Relaxed crystal structures

LaCu2Au4 (R-3m), relaxed in r2SCAN:
{"group": "R-3m", "cell": {"a": 4.419, "c": 23.989}, "sites": [["La", "3a", 0, 0, 0], ["Cu", "6c", 0, 0, 0.4417], ["Au", "6c", 0, 0, 0.1367], ["Au", "6c", 0, 0, 0.2567]]}

LaCu2Au4 (I4/mmm), relaxed in r2SCAN:
{"group": "I4/mmm", "cell": {"a": 7.032, "c": 5.242}, "sites": [["La", "2a", 0, 0, 0], ["Cu", "4d", 0, 0.5, 0.25], ["Au", "8h", 0.301, 0.301, 0]]}

LaCu2Au4 (Pnma), relaxed in r2SCAN:
{"group": "Pnma", "cell": {"a": 8.912, "b": 5.281, "c": 10.907}, "sites": [["La", "4c", 0.2623, 0.25, 0.5639], ["Cu", "8d", 0.0555, 0.5091, 0.3017], ["Au", "4c", 0.1572, 0.25, 0.8477], ["Au", "4c", 0.3029, 0.25, 0.2527], ["Au", "4c", 0.0516, 0.25, 0.0904], ["Au", "4c", 0.4247, 0.25, 0.0102]]}

LaCu2Au4 (P21/c), relaxed in r2SCAN:
{"group": "P2_1/c", "cell": {"a": 5.472, "b": 11.075, "c": 8.501, "beta": 89.27}, "sites": [["La", "4e", 0.2055, 0.5641, 0.2616], ["Cu", "4e", 0.5128, 0.3068, 0.0667], ["Au", "4e", 1.0089, 0.3059, 0.0715], ["Au", "4e", 0.2651, 0.8446, 0.146], ["Cu", "4e", 0.2778, 0.2521, 0.3195], ["Au", "4e", 0.3043, 0.0941, 0.0601], ["Au", "4e", 0.2903, 0.0192, 0.4003]]}

LaCu2Au4 (Cmcm), relaxed in r2SCAN:
{"group": "Cmcm", "cell": {"a": 5.279, "b": 9.33, "c": 20.976}, "sites": [["La", "4a", 0, 0, 0], ["La", "4c", 0, 0.3689, 0.25], ["Au", "4c", 0, 0.0494, 0.25], ["Au", "4c", 0, 0.6876, 0.25], ["Au", "8f", 0, 0.8682, 0.1419], ["Cu", "16h", 0.247, 0.1159, 0.1425], ["Au", "8f", 0, 0.6719, 0.0379], ["Au", "8f", 0, 0.3618, 0.0932]]}

LaCu2Au4 (P212121), relaxed in r2SCAN:
{"group": "P2_12_12_1", "cell": {"a": 8.622, "b": 5.375, "c": 11.128}, "sites": [["La", "4a", 0.2611, 0.2329, 0.315], ["Cu", "4a", 0.0696, 0.497, 0.059], ["Au", "4a", 0.0764, -0.0061, 0.0526], ["Au", "4a", 0.1424, 0.2523, 0.5987], ["Cu", "4a", 0.3229, 0.2612, 0.0032], ["Au", "4a", 0.0594, 0.2837, 0.8446], ["Au", "4a", 0.404, 0.2621, 0.7692]]}

LaCu2Au4 (Pna21), no spin, relaxed in r2SCAN:
{"group": "Pna2_1", "cell": {"a": 8.495, "b": 11.119, "c": 5.469}, "sites": [["La", "4a", 0.2612, 0.5655, 0.28], ["Cu", "4a", 0.0685, 0.31, 0.5148], ["Au", "4a", 0.0747, 0.3002, 0.0086], ["Au", "4a", 0.1446, 0.8485, 0.225], ["Cu", "4a", 0.3222, 0.2508, 0.2832], ["Au", "4a", 0.0631, 0.0942, 0.2952], ["Au", "4a", 0.4047, 0.0196, 0.274]]}

LaCu2Au4 (P21/c), relaxed in r2SCAN:
{"group": "P2_1/c", "cell": {"a": 5.296, "b": 10.913, "c": 8.887, "beta": 91.27}, "sites": [["La", "4e", 0.2614, 0.5636, 0.2624], ["Cu", "4e", 0.5053, 0.3004, 0.0577], ["Cu", "4e", -0.0133, 0.3032, 0.0533], ["Au", "4e", 0.254, 0.8473, 0.1578], ["Au", "4e", 0.2474, 0.2529, 0.3032], ["Au", "4e", 0.228, 0.0901, 0.0522], ["Au", "4e", 0.2481, 0.0105, 0.4249]]}

LaCu2Au4 (P42/ncm), relaxed in r2SCAN:
{"group": "P4_2/ncm", "origin": 2, "cell": {"a": 10.371, "c": 9.511}, "sites": [["La", "8i", 0.4245, 0.4245, 0.7021], ["Au", "8i", 0.365, 0.365, 0.189], ["Au", "4e", 0.25, 0.25, 0.9421], ["Au", "4d", 0, 0, 0], ["Au", "16j", 0.2029, 0.5317, 0.9164], ["Cu", "16j", 0.3655, 0.7137, 0.8514]]}

LaCu2Au4 (Pnma), relaxed in r2SCAN:
{"group": "Pnma", "cell": {"a": 8.45, "b": 5.588, "c": 10.938}, "sites": [["La", "4c", 0.2644, 0.25, 0.5664], ["Au", "8d", 0.0621, 0.5008, 0.3293], ["Au", "4c", 0.14, 0.25, 0.8532], ["Cu", "4c", 0.3199, 0.25, 0.2562], ["Au", "4c", 0.0703, 0.25, 0.1011], ["Cu", "4c", 0.375, 0.25, 0.0242]]}

LaCu2Au4 (Pnma), relaxed in r2SCAN:
{"group": "Pbnm", "cell": {"a": 5.446, "b": 9.044, "c": 20.984}, "sites": [["La", "4a", 0, 0, 0], ["La", "4c", 0.9729, 0.3158, 0.25], ["Au", "4c", 0.0346, 0.9749, 0.25], ["Au", "4c", 0.0292, 0.6566, 0.25], ["Cu", "8d", 0.0172, 0.8184, 0.1427], ["Cu", "8d", 0.2502, 0.0686, 0.1425], ["Au", "8d", 0.7584, 0.066, 0.1423], ["Au", "8d", 0.016, 0.6592, 0.0379], ["Au", "8d", 0.0317, 0.32, 0.0928]]}

LaCu2Au4 (P21/c), relaxed in r2SCAN:
{"group": "P2_1/c", "cell": {"a": 10.891, "b": 11.12, "c": 8.52, "beta": 90.42}, "sites": [["La", "4e", 0.1246, 0.5694, 0.2586], ["La", "4e", 0.625, 0.5619, 0.2633], ["Cu", "4e", 0.2579, 0.306, 0.0686], ["Cu", "4e", 0.4936, 0.3041, 0.0701], ["Au", "4e", 0.0057, 0.3096, 0.0784], ["Au", "4e", 0.7418, 0.3053, 0.078], ["Cu", "4e", 0.1418, 0.2525, 0.3217], ["Cu", "4e", 0.6084, 0.251, 0.3258], ["Au", "4e", 0.122, 0.8534, 0.1347], ["Au", "4e", 0.625, 0.8385, 0.1485], ["Au", "4e", 0.1338, 0.096, 0.056], ["Au", "4e", 0.6152, 0.091, 0.0648], ["Au", "4e", 0.1327, 0.0231, 0.4006], ["Au", "4e", 0.6198, 0.0126, 0.4043]]}

LaCu2Au4 (C2/c), relaxed in r2SCAN:
{"group": "C2/c", "cell": {"a": 7.828, "b": 7.766, "c": 8.722, "beta": 103.99}, "sites": [["La", "4e", 0, 0.2282, 0.25], ["Au", "8f", 0.1772, 0.044, 0.5865], ["Cu", "8f", 0.8526, 0.1804, 0.635], ["Au", "8f", 0.1013, 0.4055, 0.626]]}

LaCu2Au4 (Pc), relaxed in r2SCAN:
{"group": "Pc", "cell": {"a": 5.396, "b": 11.019, "c": 8.66, "beta": 88.72}, "sites": [["La", "2a", 0.22, 0.3135, 0.262], ["La", "2a", 0.776, 0.1859, 0.7371], ["Cu", "2a", 0.5007, 0.0594, 0.0648], ["Au", "2a", -0.0002, 0.0531, 0.0721], ["Cu", "2a", 0.2658, -0.0021, 0.3186], ["Cu", "2a", 0.4717, 0.4488, 0.945], ["Cu", "2a", 0.0007, 0.4475, 0.9411], ["Au", "2a", 0.7394, 0.4902, 0.6944], ["Au", "2a", 0.2355, 0.5953, 0.1518], ["Au", "2a", 0.7194, 0.9057, 0.8488], ["Au", "2a", 0.2938, 0.843, 0.0591], ["Au", "2a", 0.7134, 0.6605, 0.94], ["Au", "2a", 0.2648, 0.7611, 0.4063], ["Au", "2a", 0.7268, 0.7303, 0.5791]]}

LaCu2Au4 (P63/mcm), relaxed in r2SCAN:
{"group": "P6_3/mcm", "cell": {"a": 8.41, "c": 12.642}, "sites": [["La", "2a", 0, 0, 0.25], ["La", "4d", "1/3", "2/3", 0], ["Cu", "12j", 0.1693, 0.4854, 0.25], ["Au", "12k", 0.2745, 0, 0.0767], ["Au", "12k", 0.3639, 0, 0.64]]}
